Relaxed structures: P6/mmm TaB2(10-11) on Fm-3m CoSi2(110)

6 cells of TaB2(10-11) on 4 of CoSi2(110), with [1-210] along [1-1-1]; the film is strained by +1.9% and −0.6% in the plane and +0.1% along its normal. The learned potential PET-MAD placed the film on the substrate, for up to three pairs of terminations. DFT then relaxed up to 6 Å on each side of the interface, with the rest of the substrate held and the rest of the film rigid, and the same atoms of each slab alone.

The interface (72 B, 28 Co, 56 Si and 36 Ta atoms), relaxed in r2SCAN+rVV10:
192
Lattice="7.5065 5.3079 0 -7.5065 5.3079 0 0 0 38.4" pbc="T T F"
Co -0.004 0.003 7.191
Co -3.758 5.311 7.191
Co -0.004 5.311 7.191
Co 3.749 5.311 7.191
Si -5.633 4.032 7.255
Si -1.88 4.032 7.255
Si 1.873 4.032 7.255
Si 5.627 4.032 7.255
Si -5.633 6.587 7.26
Si -1.879 6.587 7.26
Si 1.874 6.587 7.26
Si 5.627 6.587 7.26
Si 0 1.322 9.034
Si -3.753 3.993 9.034
Si 0 3.993 9.034
Si 3.753 3.992 9.034
Si -3.753 6.63 9.034
Si 0 6.63 9.034
Si 3.753 6.63 9.034
Si 0 9.3 9.034
Co -1.877 2.656 9.061
Co 1.876 2.656 9.061
Co -1.877 7.964 9.061
Co 1.876 7.964 9.061
Co -0.002 0.001 10.902
Si -1.877 1.327 10.935
Si 1.876 1.327 10.935
Si -5.63 3.986 10.936
Si -1.877 3.986 10.936
Si 1.876 3.986 10.936
Si 5.63 3.986 10.936
Co -3.755 5.309 10.902
Co -0.002 5.309 10.902
Co 3.751 5.309 10.902
Si -1.877 6.635 10.935
Si 1.876 6.635 10.935
Si 0 1.327 12.785
Co -1.877 2.654 12.785
Co 1.877 2.654 12.785
Si -3.753 3.981 12.785
Si 0 3.981 12.785
Si 3.753 3.981 12.785
Si -3.753 6.635 12.785
Si 0 6.635 12.785
Si 3.753 6.635 12.785
Co -1.877 7.962 12.785
Co 1.877 7.962 12.785
Si 0 9.289 12.785
Si -5.623 3.983 14.648
Si -1.868 6.613 14.63
Si -1.871 9.284 14.639
Co 0.008 0.01 14.675
Si -1.861 1.347 14.667
Si 1.881 1.342 14.695
Si -1.863 3.974 14.668
Si 1.883 3.951 14.693
Co -3.755 5.299 14.665
Co 0.025 5.298 14.656
Co 3.758 5.306 14.7
Si 1.887 6.647 14.653
Si 0.043 4.038 16.546
Si -3.737 6.601 16.524
Si 0.027 6.625 16.52
Si 3.798 6.617 16.544
Co -1.886 7.916 16.473
Co 1.926 7.988 16.53
Si -0.002 9.277 16.504
Si 0.008 1.272 16.581
Co -1.826 2.685 16.578
Si -3.697 4.036 16.578
Si 3.738 3.985 16.551
Co 1.881 2.63 16.663
Si -1.927 9.229 18.204
Si -5.602 4.008 18.324
Si 5.614 6.631 18.318
Si 1.998 6.715 18.278
Si -1.784 4.031 18.418
Si 1.841 3.967 18.442
Si -1.779 6.746 18.44
Co -3.671 5.385 18.483
Co 0.155 5.41 18.499
Si -5.661 6.568 18.47
Co -0.126 10.482 18.471
Co 3.747 5.248 18.632
B 3.632 3.817 20.199
B 6.229 5.666 20.198
B -0.22 6.52 20.181
B 2.317 8.243 20.181
B 1.151 2.095 20.296
B -2.638 4.722 20.256
Ta -2.744 2.254 20.681
Ta -0.25 4.044 20.709
Ta -6.5 4.926 20.724
Ta 2.157 5.825 20.664
Ta -4.001 6.723 20.706
Ta -1.524 8.469 20.675
B 4.555 5.183 20.829
B -4.181 4.253 20.872
B 0.762 7.822 20.923
B -0.404 1.673 20.96
B 2.09 3.396 20.961
B -1.7 6.032 21.027
B -4.831 5.214 22.337
B 3.911 6.101 22.317
B -1.1 2.572 22.356
B 1.4 4.346 22.363
B -2.352 6.999 22.375
B 0.149 8.763 22.35
Ta 1.256 1.934 22.716
Ta 3.748 3.726 22.689
Ta -2.525 4.56 22.718
Ta 6.24 5.485 22.692
Ta -0.04 6.359 22.703
Ta 2.473 8.102 22.69
B -2.683 2.139 23.028
B 2.322 5.694 23.037
B -3.926 6.568 23.048
B -0.175 3.922 23.058
B -6.42 4.8 23.051
B -1.433 8.361 23.054
B 0.423 0.429 24.423
B 2.932 2.205 24.427
B -3.328 3.071 24.428
B 5.438 3.972 24.431
B -0.829 4.856 24.424
B 1.68 6.624 24.424
Ta -1 2.431 24.786
Ta 1.508 4.199 24.79
Ta -4.746 5.083 24.789
Ta 4.005 5.971 24.772
Ta -2.257 6.862 24.79
Ta 0.261 8.618 24.794
B 1.347 1.782 25.115
B 3.849 3.551 25.115
B -2.406 4.436 25.115
B 6.352 5.321 25.115
B 0.096 6.205 25.115
B 2.598 7.974 25.115
B 0.69 2.711 26.501
B 3.192 4.481 26.501
B -3.063 5.365 26.501
B 5.694 6.25 26.501
B -0.561 7.135 26.501
B 1.941 8.904 26.501
Ta -3.223 2.938 26.847
Ta -0.721 4.708 26.847
Ta -6.976 5.593 26.847
Ta 1.781 6.477 26.847
Ta -4.474 7.362 26.847
Ta -1.972 9.131 26.847
B -0.886 2.286 27.191
B 1.616 4.055 27.191
B -4.639 4.94 27.191
B 4.118 5.825 27.191
B -2.137 6.709 27.191
B 0.365 8.479 27.191
B -1.558 3.235 28.576
B 0.945 5.004 28.576
B -5.311 5.889 28.576
B 3.447 6.773 28.576
B -2.809 7.658 28.576
B -0.306 9.427 28.576
Ta 0.784 2.578 28.904
Ta 3.286 4.347 28.904
Ta -2.969 5.232 28.904
Ta 5.789 6.116 28.904
Ta -0.467 7.001 28.904
Ta 2.035 8.77 28.904
B -3.152 2.838 29.258
B -0.65 4.607 29.258
B -6.906 5.492 29.258
B 1.852 6.376 29.258
B -4.404 7.261 29.258
B -1.901 9.03 29.258
Ta -1.468 3.11 30.893
Ta 1.034 4.88 30.893
Ta -5.221 5.764 30.893
Ta 3.536 6.649 30.893
Ta -2.719 7.534 30.893
Ta -0.217 9.303 30.893
B -0.048 1.102 30.951
B 2.454 2.871 30.951
B -3.802 3.756 30.951
B 4.956 4.641 30.951
B -1.3 5.525 30.951
B 1.203 7.295 30.951
B 0.825 2.521 31.294
B 3.327 4.291 31.294
B -2.929 5.175 31.294
B 5.829 6.06 31.294
B -0.426 6.944 31.294
B 2.076 8.714 31.294

The strained slab of P6/mmm TaB2(10-11) alone (72 B and 36 Ta atoms), relaxed in r2SCAN+rVV10:
108
Lattice="7.5065 5.3079 0 -7.5065 5.3079 0 0 0 24" pbc="T T F"
B 1.224 1.96 6.5
B 3.726 3.729 6.5
B -2.53 4.614 6.5
B 6.228 5.499 6.5
B -0.027 6.383 6.5
B 2.475 8.153 6.5
B -0.395 1.601 6.819
B 2.107 3.37 6.82
B -4.149 4.254 6.82
B 4.609 5.139 6.821
B -1.646 6.024 6.819
B 0.856 7.793 6.82
Ta -2.725 2.239 6.921
Ta -0.223 4.008 6.921
Ta -6.478 4.893 6.921
Ta 2.28 5.777 6.922
Ta -3.976 6.662 6.921
Ta -1.474 8.431 6.921
B -1.044 2.515 8.552
B 1.458 4.284 8.552
B -4.797 5.169 8.552
B 3.96 6.054 8.552
B -2.295 6.938 8.552
B 0.207 8.708 8.552
Ta 1.276 1.889 8.908
Ta 3.778 3.658 8.908
Ta -2.478 4.543 8.908
Ta 6.28 5.427 8.908
Ta 0.024 6.312 8.908
Ta 2.527 8.081 8.908
B -2.642 2.122 9.221
B -0.14 3.891 9.221
B -6.396 4.776 9.221
B 2.362 5.66 9.221
B -3.893 6.545 9.221
B -1.391 8.314 9.221
B 0.449 0.417 10.615
B 2.951 2.186 10.615
B -3.305 3.071 10.615
B 5.453 3.956 10.615
B -0.803 4.84 10.615
B 1.7 6.61 10.615
Ta -0.98 2.423 10.976
Ta 1.522 4.193 10.976
Ta -4.733 5.077 10.976
Ta 4.025 5.962 10.976
Ta -2.231 6.847 10.976
Ta 0.271 8.616 10.976
B 1.37 1.77 11.307
B 3.872 3.539 11.307
B -2.383 4.424 11.307
B 6.374 5.309 11.307
B 0.119 6.193 11.307
B 2.621 7.962 11.307
B 0.713 2.699 12.694
B 3.215 4.469 12.694
B -3.04 5.353 12.694
B 5.717 6.238 12.694
B -0.538 7.122 12.694
B 1.964 8.892 12.694
Ta -3.201 2.926 13.039
Ta -0.698 4.696 13.039
Ta -6.954 5.58 13.039
Ta 1.804 6.465 13.039
Ta -4.452 7.35 13.039
Ta -1.949 9.119 13.039
B -0.863 2.274 13.384
B 1.639 4.043 13.384
B -4.617 4.928 13.384
B 4.141 5.813 13.384
B -2.114 6.697 13.384
B 0.388 8.467 13.384
B -1.535 3.223 14.769
B 0.967 4.992 14.769
B -5.288 5.877 14.769
B 3.47 6.761 14.769
B -2.786 7.646 14.769
B -0.284 9.415 14.769
Ta 0.807 2.566 15.097
Ta 3.309 4.335 15.097
Ta -2.946 5.22 15.097
Ta 5.811 6.104 15.097
Ta -0.444 6.989 15.097
Ta 2.058 8.758 15.097
B -3.13 2.826 15.451
B -0.627 4.595 15.451
B -6.883 5.48 15.451
B 1.875 6.364 15.451
B -4.381 7.249 15.451
B -1.879 9.018 15.451
B -0.026 1.09 17.143
B 2.477 2.859 17.143
Ta -1.445 3.098 17.085
B -3.779 3.744 17.143
B 4.979 4.629 17.143
Ta 1.057 4.868 17.085
B -1.277 5.513 17.143
Ta -5.199 5.752 17.085
Ta 3.559 6.637 17.085
B 1.225 7.282 17.143
Ta -2.696 7.522 17.085
Ta -0.194 9.291 17.085
B 0.847 2.509 17.486
B 3.35 4.279 17.486
B -2.906 5.163 17.486
B 5.852 6.048 17.486
B -0.404 6.932 17.486
B 2.099 8.702 17.486
